Relaxed surfaces of ScAu2Al (Fm-3m)

Miller indices refer to the conventional cell with roughly a = 6.4 Å. A slab's termination, or an adsorbate's site, needn't be the most stable one. Unless it was free, the lattice is the bulk crystal's, which may come from another functional.

A (110) slab (7 Al, 14 Au and 7 Sc atoms), relaxed in LDA:
28
Lattice="4.5599 0 0 0 6.4487 0 0 0 28.5798" pbc="T T F"
Sc 0 0 7.335
Au 2.28 1.639 7.538
Au 2.28 4.81 7.538
Al 0 3.224 7.59
Al 2.28 0 9.695
Au 0 1.516 9.708
Au 0 4.933 9.708
Sc 2.28 3.224 9.757
Sc 0 0 12.046
Au 2.28 1.596 12.012
Al 0 3.224 11.955
Au 2.28 4.853 12.012
Al 2.28 0 14.29
Au 0 1.66 14.29
Sc 2.28 3.224 14.29
Au 0 4.789 14.29
Sc 0 0 16.534
Au 2.28 1.596 16.568
Al 0 3.224 16.625
Au 2.28 4.853 16.568
Sc 2.28 3.224 18.823
Al 2.28 0 18.885
Au 0 1.516 18.872
Au 0 4.933 18.872
Au 2.28 1.639 21.042
Al 0 3.224 20.989
Au 2.28 4.81 21.042
Sc 0 0 21.244

A (331) slab (14 Al, 28 Au and 14 Sc atoms), relaxed in LDA:
56
Lattice="9.1199 0 0 2.28 9.9381 0 0 0 25.2561" pbc="T T F"
Al 4.546 3.002 7.768
Sc 9.101 0.064 8.229
Au 2.379 1.508 8.172
Au 6.755 1.556 8.193
Sc 6.864 9.921 8.178
Au 4.55 5.527 8.58
Au 9.145 8.333 8.599
Au 4.537 8.446 8.601
Al 2.265 6.851 8.939
Al 6.841 6.903 9.03
Au 9.108 5.359 9.353
Sc 2.42 3.884 9.53
Sc 6.679 3.912 9.553
Au 9.126 2.447 9.668
Au 4.541 2.066 10.326
Al 2.266 0.507 10.524
Al 6.825 0.49 10.52
Au 2.28 8.854 10.751
Au 6.796 9.029 10.791
Sc 4.568 7.239 11.043
Sc 9.085 7.381 11.148
Au 2.277 5.758 11.57
Au 6.828 5.799 11.638
Al 9.11 4.188 11.806
Al 4.553 4.191 11.951
Au 2.245 2.733 12.137
Au 6.862 2.656 12.086
Sc 9.128 1.095 12.387
Sc 4.552 0.997 12.869
Au 4.595 9.297 13.119
Au 9.098 9.375 13.17
Al 2.287 7.84 13.305
Al 6.85 7.842 13.451
Au 9.132 6.232 13.618
Au 4.563 6.272 13.686
Sc 6.875 4.649 14.108
Sc 2.272 4.792 14.213
Au 9.164 3.002 14.465
Au 4.56 3.176 14.505
Al 2.294 1.585 14.732
Al 6.855 1.602 14.736
Au 0.019 0.027 14.93
Au 6.834 9.584 15.588
Sc 4.42 8.147 15.726
Sc 9.281 8.118 15.703
Au 6.852 6.672 15.903
Al 9.118 5.128 16.226
Al 4.575 5.179 16.317
Au 2.303 3.585 16.655
Au 6.814 3.697 16.657
Au 2.29 6.504 16.676
Sc 4.578 2.028 17.027
Au 6.925 0.536 17.063
Au 2.181 0.584 17.084
Sc 9.096 2.109 17.078
Al 2.294 9.028 17.488

A (111) slab (8 Al, 16 Au and 8 Sc atoms), relaxed in LDA with the first 14 atoms held:
32
Lattice="4.5599 0 0 0 7.898 0 0 0 29.7927" pbc="T T F"
Sc 0 2.633 12.104
Sc 2.28 6.582 12.104
Au 2.28 1.316 13.035
Au 0 5.265 13.035
Al 0 0 13.966
Al 2.28 3.949 13.966
Au 0 2.633 14.896
Au 2.28 6.582 14.896
Sc 2.28 1.316 15.827
Sc 0 5.265 15.827
Au 0 0 16.758
Au 2.28 3.949 16.758
Al 0 2.633 17.689
Al 2.28 6.582 17.689
Au 0 5.31 7.918
Sc 2.28 3.888 8.342
Sc 0 0.09 8.495
Au 0 2.646 9.242
Au 2.28 6.645 9.161
Al 2.28 1.315 10.207
Al 0 5.278 10.415
Au 2.28 3.949 11.073
Au 0 7.895 11.226
Au 2.28 1.296 18.521
Au 0 5.314 18.596
Sc 2.28 3.945 19.512
Sc 0 0.024 19.746
Au 2.28 6.715 21.009
Au 0 2.55 21.097
Al 2.28 1.373 21.243
Al 0 5.261 21.3
Au 2.28 4.047 22.028

A (211) slab (8 Al, 16 Au and 8 Sc atoms), relaxed in LDA with the first 16 atoms held:
32
Lattice="4.5599 0 0 0 11.1695 0 0 0 24.1144" pbc="T T F"
Au 2.28 0.931 10.083
Sc 2.28 3.723 10.083
Au 2.28 6.516 10.083
Al 2.28 9.308 10.083
Sc 0 0 11.399
Au 0 2.792 11.399
Al 0 5.585 11.399
Au 0 8.377 11.399
Al 2.28 1.862 12.715
Au 2.28 4.654 12.715
Sc 2.28 7.446 12.715
Au 2.28 10.239 12.715
Au 0 0.931 14.032
Sc 0 3.723 14.032
Au 0 6.516 14.032
Al 0 9.308 14.032
Sc 2.28 11.117 7.516
Au 2.28 2.734 7.643
Al 2.28 5.566 7.584
Au 2.28 8.334 7.713
Au 0 4.438 7.911
Al 0 1.777 8.637
Sc 0 7.199 8.646
Au 0 10.124 8.625
Sc 2.28 0.247 15.468
Al 2.28 5.669 15.477
Au 2.28 8.492 15.489
Au 2.28 3.008 16.204
Au 0 10.282 16.401
Al 0 1.88 16.53
Au 0 4.712 16.472
Sc 0 7.499 16.598
